Relaxed structures from a DFT study of interstitial As in B4C (Cm)

They can include metastable forms and reference structures, such as a clean host or a free molecule. Learned potentials proposed many of the starting structures, and made any amorphous part.

A periodic cell (AsB252C63, charge -3), relaxed in r2SCAN:
316
Lattice="1.4589 0 13.2618 -10.6971 -8.391 -4.4211 10.6971 -8.391 4.4211" pbc="T T T"
B -8.326 -9.314 -3.107
B -8.333 -7.508 -3.103
B -5.375 -9.776 -2.156
B -5.396 -7.024 -2.166
B -8.878 -8.405 -1.651
B -4.498 -11.195 -1.616
B -4.524 -5.599 -1.646
B -6.297 -11.194 -1.506
B -6.316 -5.597 -1.533
C -5.249 -8.399 -1.345
B -2.225 -5.575 -0.864
B -2.22 -11.191 -0.834
B -6.587 -8.4 -0.847
C -7.928 -8.391 -0.355
C -3.565 -5.576 -0.372
C -3.555 -11.199 -0.327
C -2.626 -8.406 -0.059
C -2.65 -13.989 -0.008
B -0.006 -11.188 0.001
B -4.36 -8.395 -0.041
C -2.683 -2.816 -0.006
B -0.028 -0.025 0
B 0.849 -15.359 0.516
B 0.87 -12.628 0.516
B -7.889 -9.751 0.526
B -3.503 -9.834 0.523
B 0.864 -9.751 0.523
B -7.868 -7.018 0.512
B -3.465 -6.954 0.458
B 0.886 -7.03 0.519
B -3.535 -4.244 0.544
B 0.879 -4.146 0.511
B 0.853 -1.486 0.497
B -3.509 -12.548 0.552
B 2.377 -12.085 1.333
B -6.383 -10.281 1.347
B 2.373 -10.282 1.34
B -1.994 -9.303 1.336
B -4.91 -7.455 1.337
B -1.961 -7.499 1.296
B -6.359 -6.472 1.328
B 2.384 -6.494 1.348
B 2.381 -4.695 1.342
B -0.586 -15.887 1.434
B -2.004 -14.89 1.353
B -2.007 -13.084 1.364
B -0.573 -12.103 1.432
B -0.576 -10.288 1.434
B -4.949 -9.286 1.403
B -0.554 -6.515 1.417
B -0.576 -4.698 1.427
B -2.027 -3.728 1.365
B -2.012 -1.92 1.351
B -0.583 -0.932 1.43
B -3.348 -6.928 2.176
B 0.938 -15.373 2.262
B 0.949 -12.615 2.26
B 5.301 -12.569 2.264
B -3.448 -12.541 2.313
B -3.433 -9.814 2.283
B 0.938 -9.768 2.272
B 5.298 -9.816 2.284
B -7.819 -9.732 2.277
B -7.813 -7.01 2.255
B 0.945 -7.021 2.27
B 5.321 -6.971 2.286
B -3.485 -4.261 2.314
B 0.937 -4.179 2.265
B 5.327 -4.23 2.3
B 0.939 -1.438 2.256
B -2.548 -8.376 2.749
B -2.56 -13.986 2.801
B 1.822 -11.187 2.78
B 6.185 -8.399 2.803
B -4.336 -8.289 2.784
B 1.813 -5.597 2.789
B -2.579 -2.819 2.797
B 0.037 -11.2 2.897
B 4.391 -8.388 2.91
B 0.016 -5.604 2.895
C -7.676 -8.345 3.043
C 1.08 -13.989 3.079
C -3.332 -11.193 3.136
C 5.437 -11.198 3.102
C 1.061 -8.395 3.104
C -3.405 -5.639 3.097
C 5.449 -5.604 3.124
C 1.066 -2.806 3.096
B -0.256 -14.02 3.565
B 4.099 -11.195 3.584
B -0.286 -8.389 3.578
B 8.467 -8.401 3.578
B 4.103 -5.583 3.589
B -0.276 -2.801 3.574
B -4.77 -6.076 3.672
B -4.607 -10.742 3.783
C -5.04 -7.616 4.043
C -1.589 -14.015 4.08
C -6.04 -11.165 4.089
C 2.759 -11.175 4.076
B -8.804 -8.529 4.062
C -1.625 -8.411 4.086
C 7.132 -8.398 4.095
C 2.76 -5.591 4.082
C -6.051 -5.407 4.092
C -1.615 -2.8 4.08
B -6.596 -8.314 4.211
B 1.947 -13.982 4.406
C 3.673 -13.97 4.378
B -2.373 -11.238 4.403
C -0.655 -11.218 4.396
B 6.297 -11.194 4.438
B 1.939 -8.386 4.422
C 3.672 -8.381 4.399
B -2.481 -5.604 4.383
C -0.72 -5.603 4.38
B 6.318 -5.594 4.444
B 1.935 -2.798 4.42
C 3.672 -2.799 4.4
B -1.511 -12.665 4.945
B 2.815 -12.543 4.93
B -1.505 -9.795 4.948
B 2.821 -9.817 4.943
B -1.579 -7.028 4.937
B 2.81 -6.946 4.948
B -6.122 -6.734 4.912
B -1.574 -4.171 4.927
B 2.81 -4.229 4.95
B 7.179 -9.762 4.958
B 7.184 -7.035 4.96
B -6.379 -9.93 5.059
As -4.342 -9.422 5.404
B -7.855 -8.912 5.399
B -4.424 -7.388 5.63
B -0.027 -15.892 5.771
B 1.383 -14.891 5.841
B 1.387 -13.082 5.838
B 4.318 -13.071 5.754
B -0.01 -12.111 5.76
B -0.003 -10.309 5.769
B 4.326 -9.279 5.768
B 4.319 -7.479 5.77
B -7.401 -7.32 5.806
B -0.065 -6.498 5.756
B -3.015 -4.675 5.835
B -0.062 -4.698 5.753
B 4.32 -3.693 5.777
B -0.038 -0.907 5.771
B -2.941 -12.168 5.864
B 5.728 -12.095 5.868
B 5.738 -10.278 5.864
B 1.389 -9.297 5.854
B 1.365 -7.479 5.852
B -3.011 -6.474 5.854
B 5.746 -6.498 5.869
B 5.744 -4.679 5.876
B 1.362 -3.704 5.85
B 1.37 -1.888 5.853
B -2.81 -10.442 5.952
B -7.363 -10.019 6.404
B -1.43 -12.656 6.705
B 2.885 -12.553 6.678
B -1.409 -9.8 6.718
B 2.894 -9.801 6.692
B 7.256 -9.777 6.703
B -5.866 -6.972 6.669
B -1.501 -7.023 6.685
B 2.88 -6.957 6.699
B 7.259 -7.016 6.708
B -1.499 -4.176 6.677
B 2.872 -4.208 6.699
B -5.75 -9.899 6.832
B 3.762 -13.947 7.211
B -0.546 -11.224 7.219
B -6.947 -8.441 7.237
B 3.761 -8.377 7.213
B -0.626 -5.601 7.199
B 3.757 -2.795 7.217
B 1.967 -13.984 7.308
B 6.325 -11.194 7.337
B -5.097 -8.374 7.257
B 1.966 -8.385 7.322
B 10.715 -8.406 7.319
B -2.418 -5.59 7.312
B 6.339 -5.582 7.339
B 1.948 -2.783 7.33
B -2.322 -11.261 7.38
C -1.338 -14.014 7.53
C 3.028 -11.168 7.509
C -1.373 -8.41 7.517
C 7.396 -8.398 7.53
C -5.742 -5.584 7.506
C 3.007 -5.587 7.533
C -1.383 -2.809 7.507
C -5.638 -11.254 7.604
B 1.701 -11.206 8.008
B -2.735 -8.391 7.962
B 6.053 -8.378 8.002
B 1.663 -5.573 8.003
C 0.367 -11.198 8.521
C -4.066 -8.393 8.482
C 4.712 -8.367 8.5
C 0.315 -5.604 8.491
C 1.236 -13.969 8.815
C -3.095 -11.22 8.849
B 3.877 -11.129 8.849
C 5.616 -11.145 8.83
C -7.555 -8.399 8.789
B -0.499 -8.397 8.839
C 1.24 -8.391 8.811
C 10.003 -8.404 8.821
B -4.882 -5.59 8.825
C -3.149 -5.594 8.803
C 5.622 -5.582 8.824
C 1.186 -2.82 8.836
B -0.482 -14.001 8.855
B -4.84 -11.244 8.884
B 8.269 -8.398 8.85
B 3.886 -5.576 8.857
B -0.548 -2.818 8.852
B 4.747 -12.531 9.347
B -3.997 -7.029 9.348
B 0.375 -15.448 9.375
B -3.966 -12.651 9.4
B 0.377 -12.55 9.378
B -3.977 -9.774 9.359
B 0.39 -9.829 9.362
B 9.14 -9.833 9.373
B 4.762 -9.715 9.374
B 0.377 -6.959 9.357
B 4.764 -7.015 9.37
B 9.153 -6.974 9.376
B 0.339 -4.255 9.371
B -4.014 -4.16 9.357
B 4.769 -4.131 9.352
B 0.247 -1.364 9.389
B 1.88 -14.805 10.174
B 1.876 -13.039 10.196
B -2.473 -12.104 10.214
B 6.26 -12.064 10.183
B -2.472 -10.301 10.196
B 6.271 -10.265 10.197
B 1.894 -9.274 10.182
B 1.891 -7.481 10.182
B -2.499 -6.503 10.177
B 6.275 -6.497 10.19
B -2.517 -4.71 10.17
B 6.278 -4.698 10.181
B 1.813 -3.76 10.219
B 1.748 -1.975 10.223
B -1.058 -14.896 10.289
B -1.061 -13.082 10.288
B 3.306 -12.045 10.281
B -5.429 -10.297 10.269
B 3.317 -10.239 10.283
B -1.054 -9.31 10.27
B 7.703 -9.294 10.288
B -1.067 -7.489 10.267
B 7.707 -7.487 10.285
B -5.452 -6.51 10.251
B 3.323 -6.498 10.282
B 3.308 -4.678 10.299
B -1.121 -3.739 10.274
B -1.138 -1.937 10.288
B 0.459 -15.403 11.116
B 0.44 -12.555 11.126
B 4.82 -12.586 11.106
B 0.465 -9.814 11.106
B 9.225 -9.813 11.121
B 4.832 -9.74 11.123
B 0.448 -6.977 11.108
B 4.837 -7.009 11.119
B 9.236 -6.993 11.126
B 0.378 -4.26 11.124
B 4.861 -4.155 11.132
B 0.369 -1.414 11.134
B 1.32 -13.97 11.637
B 5.699 -11.172 11.634
B 1.331 -8.388 11.624
B 5.715 -5.593 11.635
B 3.906 -11.166 11.746
B -0.458 -8.407 11.727
B 10.154 -8.401 11.656
B 1.221 -2.862 11.704
B -0.468 -13.986 11.759
B 8.317 -8.399 11.758
B 3.921 -5.587 11.751
B -0.529 -2.835 11.77
C 0.579 -11.177 11.945
C 4.968 -8.375 11.955
C 0.581 -5.628 11.953
B 3.556 -2.648 12.047
B 3.606 -14.014 12.375
B 7.976 -11.191 12.41
B 3.621 -8.382 12.411
B 8.011 -5.613 12.417
C 2.278 -13.989 12.919
C 6.642 -11.182 12.93
C 2.281 -8.394 12.915
C 6.674 -5.605 12.93
C 2.282 -2.841 12.898
C 11.065 -8.421 12.958
C 3.185 -11.181 13.234
C 7.57 -8.398 13.249
C 3.2 -5.59 13.24
B 5.834 -8.385 13.271
B 1.47 -5.598 13.261
B 6.688 -9.827 13.795
B 6.715 -6.96 13.796
B 8.185 -9.306 14.619
B 8.217 -7.5 14.622
B 5.248 -13.081 14.682
B 5.251 -9.292 14.699
B 5.264 -7.478 14.703
B 5.273 -3.725 14.719
C 11.262 -8.4 16.355

A periodic cell (AsB252C63, charge -1), relaxed in r2SCAN:
316
Lattice="1.4589 0 13.2618 -10.6971 -8.391 -4.4211 10.6971 -8.391 4.4211" pbc="T T T"
B -8.331 -9.311 -3.059
B -8.326 -7.503 -3.067
B -5.366 -9.766 -2.154
B -5.381 -7.015 -2.133
B -4.491 -11.19 -1.636
B -8.89 -8.406 -1.626
B -4.496 -5.593 -1.622
B -6.282 -11.186 -1.534
B -6.299 -5.592 -1.501
C -5.233 -8.396 -1.321
B -6.578 -8.371 -0.859
B -2.206 -11.184 -0.838
B -2.192 -5.596 -0.849
C -7.915 -8.368 -0.352
C -3.547 -11.187 -0.343
C -3.531 -5.592 -0.341
C -2.642 -13.988 -0.031
B -0.004 -11.186 0.012
B -4.361 -8.388 -0.002
C -2.63 -8.392 -0.025
C -2.643 -2.787 -0.034
B -0.001 -0.005 0.009
B 0.952 -4.15 0.417
B 0.866 -15.35 0.534
B -3.492 -12.551 0.515
B 0.867 -12.621 0.534
B -3.491 -9.824 0.521
B -7.842 -9.723 0.502
B 0.863 -9.747 0.539
B -7.869 -7.021 0.526
B -3.48 -6.955 0.529
B 0.923 -7.024 0.46
B -3.491 -4.227 0.519
B 0.867 -1.442 0.535
B -1.994 -14.889 1.338
B -1.987 -13.09 1.338
B -6.335 -10.264 1.328
B -1.981 -9.29 1.342
B -1.96 -7.487 1.349
B -6.357 -6.489 1.348
B -0.514 -6.488 1.349
B 2.423 -6.491 1.28
B 2.443 -4.681 1.262
B -0.499 -4.643 1.296
B -1.966 -3.679 1.321
B -1.994 -1.885 1.338
B -0.575 -15.88 1.437
B -0.573 -12.095 1.439
B 2.372 -12.077 1.354
B -0.575 -10.279 1.443
B 2.363 -10.272 1.358
B -4.925 -9.29 1.424
B -4.931 -7.481 1.43
B -0.575 -0.912 1.439
B 1.063 -4.123 2.137
B 1.026 -7.027 2.184
B 0.938 -15.367 2.281
B -3.42 -12.566 2.263
B 0.94 -12.603 2.281
B 5.315 -12.561 2.286
B -3.419 -9.815 2.268
B 5.315 -9.807 2.273
B -7.752 -9.719 2.268
B 0.916 -9.728 2.301
B -7.794 -7.003 2.275
B -3.41 -6.976 2.277
B 5.323 -6.965 2.265
B -3.419 -4.212 2.263
B 5.33 -4.22 2.265
B 0.906 -1.462 2.311
B 1.859 -5.574 2.711
B 0.116 -5.515 2.676
B -2.552 -13.989 2.782
B 1.806 -11.172 2.794
B -2.534 -8.417 2.809
B 6.193 -8.386 2.787
B -2.55 -2.775 2.789
B 0.014 -11.176 2.914
B -4.341 -8.389 2.9
B 4.392 -8.381 2.896
C 1.081 -13.985 3.103
C -3.28 -11.2 3.088
C 5.445 -11.181 3.099
C -7.659 -8.367 3.105
C 0.995 -8.354 3.076
C -3.336 -5.591 3.083
C 5.438 -5.592 3.096
C 0.992 -2.848 3.097
B -0.264 -13.986 3.57
B -4.609 -11.174 3.581
B 4.102 -11.183 3.575
B -9.009 -8.373 3.57
B 8.485 -8.39 3.581
B -4.668 -5.585 3.576
B 4.092 -5.597 3.577
B -0.375 -3.35 3.609
B -0.345 -7.924 3.676
B -0.777 -4.976 4.048
C -1.604 -13.995 4.072
C -5.946 -11.172 4.088
C 2.765 -11.188 4.08
C -1.679 -8.534 4.129
C 7.142 -8.387 4.074
C -5.996 -5.589 4.105
C 2.748 -5.575 4.079
C -1.673 -2.716 4.11
C -0.528 -6.536 4.289
B 1.948 -13.982 4.424
C 3.682 -13.979 4.407
B -2.436 -11.232 4.43
C -0.698 -11.212 4.406
B 6.321 -11.182 4.415
B -6.801 -8.383 4.43
C -5.071 -8.388 4.403
B 1.898 -8.387 4.389
C 3.659 -8.384 4.384
B -2.502 -5.56 4.436
B 6.32 -5.593 4.412
B 1.949 -2.763 4.372
C 3.699 -2.777 4.375
B -1.555 -12.648 4.947
B 2.819 -12.544 4.948
B -1.573 -9.825 4.937
B 2.813 -9.819 4.929
B 7.192 -9.746 4.938
B 2.788 -6.961 4.943
B 7.192 -7.029 4.939
B 2.868 -4.195 4.931
B -1.944 -4.014 4.949
B -5.926 -9.818 4.951
B -1.813 -7.192 4.959
B -5.942 -6.952 4.96
B -0.047 -15.873 5.765
B 4.334 -13.079 5.767
B -0.048 -12.106 5.768
B 5.757 -12.091 5.847
B -0.053 -10.312 5.767
B 5.749 -10.274 5.843
B -4.421 -9.298 5.778
B 1.379 -9.331 5.85
B 4.327 -9.289 5.751
B -4.452 -7.498 5.787
B 4.319 -7.485 5.756
B -0.053 -6.725 5.78
B 5.747 -6.499 5.844
B 5.769 -4.681 5.843
As 0.045 -4.597 5.775
B 4.371 -3.674 5.757
B 1.425 -1.804 5.844
B -0.046 -0.885 5.763
B 1.382 -14.892 5.858
B 1.378 -13.08 5.859
B -2.998 -12.131 5.858
B -3.006 -10.32 5.865
B -7.379 -9.302 5.852
B 1.392 -7.556 5.924
B -7.385 -7.487 5.863
B -3.06 -6.525 5.881
B -3.129 -4.677 5.929
B 1.585 -3.517 5.919
B -1.483 -12.633 6.696
B 2.896 -12.562 6.696
B -5.863 -9.816 6.697
B -1.491 -9.803 6.693
B 2.906 -9.826 6.685
B 7.263 -9.76 6.686
B -5.88 -6.972 6.71
B 2.893 -6.979 6.699
B 7.265 -7.016 6.686
B 2.971 -4.188 6.709
B -1.571 -7.064 6.75
B -1.666 -4.146 6.797
B 3.773 -13.978 7.218
B -0.611 -11.211 7.212
B -5.004 -8.394 7.225
B 3.782 -8.402 7.205
B 3.83 -2.76 7.211
B 1.976 -13.982 7.328
B -2.404 -11.213 7.325
B 6.344 -11.188 7.318
B -6.796 -8.399 7.335
B 1.998 -8.427 7.338
B 10.712 -8.406 7.332
B -0.742 -5.677 7.317
B 6.35 -5.593 7.311
B -2.503 -5.609 7.366
B 2.054 -2.723 7.361
C -1.342 -13.995 7.53
C -5.707 -11.198 7.509
C 3.023 -11.191 7.519
C 7.401 -8.384 7.515
C -5.754 -5.593 7.537
C 3.005 -5.578 7.515
C -1.386 -8.453 7.555
C -1.401 -2.755 7.56
B 1.676 -11.191 7.985
B -2.726 -8.397 8.012
B 6.062 -8.4 7.989
B 1.664 -5.632 8.008
C 0.341 -11.2 8.503
C -4.064 -8.383 8.516
C 4.725 -8.4 8.497
C 0.314 -5.612 8.501
B -0.479 -13.99 8.846
C 1.252 -13.986 8.823
B -4.84 -11.187 8.83
C -3.114 -11.191 8.813
B 3.881 -11.186 8.847
C 5.613 -11.188 8.826
C -7.512 -8.395 8.828
B -0.493 -8.417 8.845
C 1.248 -8.412 8.813
B 8.262 -8.372 8.846
C 9.999 -8.386 8.82
C -3.175 -5.6 8.845
B 3.895 -5.591 8.829
C 5.629 -5.595 8.798
B -0.489 -2.784 8.841
C 1.26 -2.778 8.809
B -4.894 -5.594 8.866
B 9.141 -9.793 9.348
B 4.772 -7.033 9.347
B 4.777 -4.156 9.35
B 0.393 -15.421 9.369
B -3.968 -12.623 9.354
B 0.39 -12.554 9.369
B 4.74 -12.618 9.384
B 0.385 -9.842 9.368
B 4.758 -9.753 9.368
B -3.986 -9.749 9.365
B -4.016 -7.032 9.386
B 0.387 -6.981 9.362
B 9.142 -6.951 9.363
B -4.017 -4.157 9.385
B 0.387 -4.228 9.35
B 0.387 -1.35 9.36
B 1.897 -14.887 10.193
B 1.891 -13.086 10.192
B -2.469 -12.091 10.183
B 6.21 -12.078 10.235
B -2.472 -10.291 10.18
B 6.261 -10.283 10.199
B 1.892 -9.296 10.179
B 1.899 -7.498 10.175
B -2.492 -6.498 10.191
B 6.277 -6.496 10.17
B -2.493 -4.692 10.189
B 6.279 -4.706 10.171
B 1.9 -3.693 10.169
B 1.894 -1.89 10.175
B -1.052 -14.897 10.275
B -1.052 -13.08 10.274
B 3.298 -12.088 10.283
B -5.428 -10.283 10.268
B 3.307 -10.274 10.275
B -1.052 -9.31 10.281
B 7.694 -9.284 10.28
B -1.062 -7.494 10.271
B 7.698 -7.47 10.274
B -5.45 -6.506 10.298
B 3.328 -6.505 10.253
B 3.331 -4.679 10.254
B -1.059 -3.701 10.265
B -1.055 -1.882 10.274
B 0.461 -15.41 11.119
B 0.459 -12.565 11.118
B 4.793 -12.601 11.138
B 0.464 -9.819 11.116
B 4.82 -9.757 11.118
B 9.208 -9.797 11.109
B 0.458 -6.977 11.098
B 4.846 -7.018 11.092
B 9.214 -6.963 11.114
B 0.459 -4.215 11.092
B 4.852 -4.172 11.093
B 0.461 -1.37 11.11
B 1.332 -13.987 11.638
B 1.338 -8.396 11.622
B 10.087 -8.382 11.63
B 5.72 -5.597 11.612
B 1.337 -2.79 11.612
B -0.462 -13.988 11.744
B 5.671 -11.176 11.653
B -0.456 -8.395 11.745
B 8.291 -8.381 11.743
B 3.939 -5.596 11.702
B -0.458 -2.793 11.738
B 3.885 -11.175 11.757
C 0.593 -11.191 11.944
C 4.972 -8.379 11.934
C 0.597 -5.595 11.893
B 3.603 -13.986 12.437
B 3.629 -8.403 12.406
B 8.007 -5.595 12.403
B 3.643 -2.774 12.388
B 7.956 -11.165 12.453
C 2.267 -13.986 12.936
C 6.616 -11.19 12.942
C 2.29 -8.408 12.898
C 11.044 -8.385 12.917
C 6.667 -5.594 12.906
C 2.303 -2.762 12.873
C 3.179 -11.182 13.249
C 7.573 -8.391 13.234
B 1.501 -5.584 13.183
C 3.245 -5.59 13.161
B 5.843 -8.387 13.253
B 6.696 -9.825 13.793
B 6.72 -6.953 13.775
B 8.214 -9.29 14.604
B 8.221 -7.49 14.604
B 5.247 -13.075 14.719
B 5.256 -9.29 14.693
B 5.281 -7.477 14.673
B 5.297 -3.704 14.668
C 11.286 -8.393 16.365

A periodic cell (AsB252C63, charge +1), relaxed in r2SCAN with forces of up to 0.13 eV/Å left:
316
Lattice="1.4589 0 13.2618 -10.6971 -8.391 -4.4211 10.6971 -8.391 4.4211" pbc="T T T"
B -8.265 -9.293 -3.154
B -8.264 -7.483 -3.151
B -5.371 -9.762 -2.162
B -5.367 -7.015 -2.164
B -8.81 -8.391 -1.727
B -4.497 -11.184 -1.639
B -4.494 -5.594 -1.645
B -6.291 -11.189 -1.541
B -6.291 -5.591 -1.54
C -5.243 -8.389 -1.333
B -2.208 -11.189 -0.859
B -6.584 -8.38 -0.854
B -2.211 -5.601 -0.856
C -3.547 -11.19 -0.351
C -7.935 -8.396 -0.366
C -3.549 -5.598 -0.351
C -2.639 -13.978 -0.03
B -4.366 -8.392 -0.015
C -2.635 -8.389 -0.035
C -2.642 -2.805 -0.033
B 0.924 -15.333 0.437
B 0.922 -1.446 0.436
B 0.877 -12.623 0.515
B -3.499 -12.548 0.514
B -7.838 -9.757 0.503
B -3.487 -9.827 0.509
B 0.876 -9.753 0.523
B -7.876 -7.03 0.519
B -3.5 -6.957 0.513
B 0.869 -7.031 0.522
B -3.504 -4.241 0.512
B 0.873 -4.16 0.517
B -0.529 -15.851 1.302
B -1.978 -14.885 1.318
B -1.988 -13.082 1.334
B 2.388 -12.094 1.336
B -6.325 -10.311 1.312
B 2.387 -10.296 1.338
B -1.984 -9.29 1.335
B -1.992 -7.49 1.336
B -6.366 -6.506 1.335
B 2.378 -6.496 1.342
B 2.383 -4.69 1.339
B -1.996 -3.703 1.336
B -1.984 -1.901 1.321
B -0.531 -0.929 1.305
B -0.567 -12.097 1.424
B -0.565 -10.28 1.43
B -4.925 -9.306 1.411
B -4.942 -7.489 1.418
B -0.573 -6.502 1.429
B -0.574 -4.686 1.427
B 1.008 -15.338 2.171
B 5.334 -12.559 2.248
B 1.008 -1.437 2.167
B -3.424 -12.563 2.264
B 0.944 -12.617 2.267
B -7.67 -9.778 2.287
B -3.419 -9.815 2.259
B 0.953 -9.77 2.269
B 5.331 -9.82 2.258
B -7.789 -7.044 2.283
B -3.431 -6.974 2.262
B 0.944 -7.017 2.269
B 5.312 -6.971 2.279
B -3.436 -4.226 2.262
B 0.938 -4.167 2.269
B 5.326 -4.218 2.263
B -2.544 -13.985 2.775
B 1.827 -11.196 2.785
B -2.553 -8.392 2.781
B 6.197 -8.392 2.789
B 1.819 -5.592 2.785
B -2.565 -2.806 2.779
B 0.03 -11.192 2.9
B -4.353 -8.397 2.889
B 4.4 -8.402 2.899
B 0.023 -5.596 2.897
C 1.057 -14.013 3.08
C -3.281 -11.188 3.083
C 5.459 -11.193 3.083
C -7.733 -8.428 3.11
C 1.077 -8.393 3.093
C -3.303 -5.599 3.09
C 5.449 -5.59 3.095
C 1.051 -2.763 3.084
B -9.231 -8.559 3.318
B -0.282 -13.975 3.583
B -4.61 -11.19 3.584
B 4.116 -11.194 3.561
B -0.267 -8.4 3.563
B 8.492 -8.383 3.553
B -4.648 -5.603 3.563
B 4.107 -5.596 3.568
B -0.302 -2.811 3.554
C -1.626 -13.954 4.1
C -5.948 -11.199 4.083
C 2.778 -11.191 4.072
C -1.605 -8.392 4.074
C 7.155 -8.395 4.072
C -5.981 -5.596 4.072
C 2.766 -5.597 4.074
C -1.64 -2.847 4.094
B 1.94 -13.992 4.411
C 3.678 -13.99 4.378
B -2.427 -11.178 4.414
C -0.692 -11.184 4.394
B 6.322 -11.196 4.406
B -6.854 -8.391 4.402
C -5.087 -8.392 4.372
B 1.946 -8.396 4.413
C 3.68 -8.399 4.391
B -2.44 -5.613 4.41
C -0.699 -5.609 4.388
B 6.329 -5.595 4.409
B 1.95 -2.786 4.398
C 3.689 -2.81 4.369
B -1.556 -12.595 4.947
B 2.823 -12.554 4.932
B -5.932 -9.819 4.925
B 2.82 -9.834 4.937
B 7.196 -9.756 4.932
B -1.554 -9.749 4.939
B -5.937 -6.965 4.922
B -1.56 -7.04 4.938
B 2.821 -6.96 4.937
B 7.201 -7.033 4.932
B -1.563 -4.204 4.926
B 2.826 -4.236 4.923
B -4.419 -9.287 5.742
B -4.424 -7.494 5.744
B -0.04 -4.721 5.749
B 4.348 -3.721 5.74
B 1.384 -13.07 5.847
B 4.33 -13.095 5.751
B -0.042 -12.085 5.765
B 5.749 -12.107 5.836
B -3 -10.274 5.843
B -0.046 -10.287 5.76
B 5.75 -10.29 5.837
B -7.371 -9.3 5.842
B 1.376 -9.304 5.844
B 4.329 -9.298 5.758
B -7.383 -7.478 5.837
B 1.378 -7.49 5.845
B 4.332 -7.496 5.757
B -0.045 -6.508 5.758
B 5.758 -6.503 5.84
B -3.013 -4.684 5.85
B 5.762 -4.696 5.835
B 0.154 -15.969 5.922
B 1.412 -14.852 5.885
B -3 -12.091 5.851
B -3.003 -6.508 5.851
B 1.385 -3.721 5.853
B 1.505 -1.942 5.919
B -0.341 -1.77 6.471
C 0.667 -0.65 6.525
B -1.481 -12.609 6.693
B 2.899 -12.568 6.685
B -5.845 -9.812 6.67
B -1.482 -9.765 6.687
B 2.889 -9.821 6.685
B 7.265 -9.773 6.678
B -5.851 -6.971 6.667
B -1.481 -7.026 6.688
B 2.893 -6.978 6.684
B 7.272 -7.016 6.677
B -1.488 -4.21 6.675
B 2.924 -4.239 6.691
B 10.84 -8.386 7.004
B 3.775 -13.996 7.201
B -0.608 -11.185 7.208
B -4.973 -8.39 7.187
B 3.754 -8.397 7.203
B -0.601 -5.609 7.211
B 3.842 -2.83 7.196
B 1.987 -13.986 7.333
B -2.402 -11.188 7.318
B 6.332 -11.193 7.308
B -6.758 -8.39 7.281
B 1.964 -8.398 7.316
B -2.401 -5.606 7.33
B 6.351 -5.597 7.316
C -1.151 -2.796 7.447
B 2.076 -2.837 7.357
C -1.363 -13.986 7.522
C -5.708 -11.181 7.502
C 3.011 -11.194 7.508
C -1.349 -8.392 7.514
C 7.316 -8.395 7.489
C -5.706 -5.603 7.498
C 3.031 -5.608 7.511
B 1.669 -11.196 7.988
B -2.693 -8.402 7.986
B 5.972 -8.396 7.956
B 1.69 -5.61 7.996
C 0.335 -11.181 8.499
C -4.031 -8.391 8.484
C 4.667 -8.393 8.519
C 0.348 -5.594 8.494
C -7.467 -8.39 8.745
As 10.094 -8.421 8.723
B -0.492 -13.971 8.85
C 1.245 -13.982 8.82
B -4.844 -11.189 8.823
C -3.118 -11.188 8.808
B 3.864 -11.198 8.835
C 5.593 -11.19 8.8
B -9.198 -8.389 8.751
B -0.483 -8.391 8.837
C 1.248 -8.392 8.811
B -4.839 -5.589 8.816
C -3.111 -5.596 8.809
B 3.891 -5.595 8.84
C 5.623 -5.6 8.816
C 1.296 -2.79 8.829
B 8.07 -8.36 8.867
B -0.449 -2.784 8.881
B -3.974 -9.752 9.349
B -3.971 -7.029 9.347
B -3.951 -4.151 9.329
B 0.368 -15.392 9.411
B -3.982 -12.624 9.359
B 4.749 -12.632 9.354
B 0.385 -12.54 9.362
B 9.022 -9.933 9.45
B 0.386 -9.825 9.362
B 4.703 -9.757 9.364
B 0.391 -6.957 9.362
B 4.745 -7.03 9.373
B 8.924 -6.861 9.405
B 0.401 -4.237 9.36
B 4.772 -4.163 9.362
B 0.397 -1.332 9.399
B 1.891 -14.876 10.184
B 1.888 -13.081 10.179
B -2.475 -12.081 10.179
B 6.249 -12.088 10.169
B -5.41 -10.282 10.243
B -2.474 -10.283 10.178
B 6.173 -10.3 10.161
B 1.889 -9.293 10.183
B 1.896 -7.491 10.182
B -5.405 -6.493 10.239
B -2.469 -6.497 10.178
B 6.235 -6.48 10.207
B -2.466 -4.699 10.171
B 6.273 -4.694 10.189
B 1.906 -3.696 10.182
B 1.911 -1.895 10.191
B -1.068 -14.859 10.295
B -1.058 -13.056 10.278
B 3.309 -12.107 10.272
B 3.292 -10.296 10.279
B -1.054 -9.296 10.27
B 7.526 -9.322 10.257
B -1.052 -7.482 10.269
B 7.606 -7.479 10.315
B 3.31 -6.495 10.277
B 3.322 -4.681 10.27
B -1.052 -3.711 10.267
B -1.057 -1.895 10.278
B 0.451 -15.379 11.124
B 4.833 -12.618 11.106
B 0.459 -12.546 11.112
B 0.459 -9.808 11.111
B 4.8 -9.774 11.12
B 0.463 -6.968 11.109
B 4.815 -7.012 11.124
B 9.216 -6.984 11.122
B 0.464 -4.224 11.109
B 4.837 -4.168 11.111
B 0.465 -1.38 11.114
B 8.802 -9.83 11.2
B 1.335 -13.966 11.624
B 5.71 -11.195 11.629
B 1.336 -8.389 11.628
B 5.698 -5.59 11.642
B 1.34 -2.806 11.622
B -0.458 -8.388 11.738
B 3.905 -5.587 11.748
B -0.456 -2.803 11.743
B -0.46 -13.964 11.751
B 3.909 -11.2 11.752
B 9.997 -8.437 11.815
B 8.209 -8.324 11.791
C 0.596 -11.176 11.939
C 4.955 -8.393 11.939
C 0.592 -5.595 11.933
B 8.071 -11.153 12.156
B 3.644 -13.965 12.37
B 3.615 -8.392 12.42
B 7.996 -5.588 12.437
B 3.643 -2.816 12.376
C 2.308 -13.957 12.883
C 6.773 -11.196 12.858
C 2.277 -8.391 12.923
C 6.653 -5.598 12.926
C 2.306 -2.825 12.886
C 10.965 -8.334 13.07
C 3.191 -11.192 13.237
C 3.186 -5.592 13.237
B 1.462 -11.184 13.258
B 5.825 -8.397 13.263
C 7.547 -8.365 13.263
B 1.456 -5.596 13.257
B 6.738 -9.837 13.759
B 6.691 -6.951 13.799
B 8.224 -9.284 14.606
B 8.211 -7.474 14.621
B 5.283 -13.067 14.663
B 5.274 -9.319 14.681
B 5.255 -7.492 14.698
B 5.27 -3.704 14.679
C 11.287 -8.385 16.324
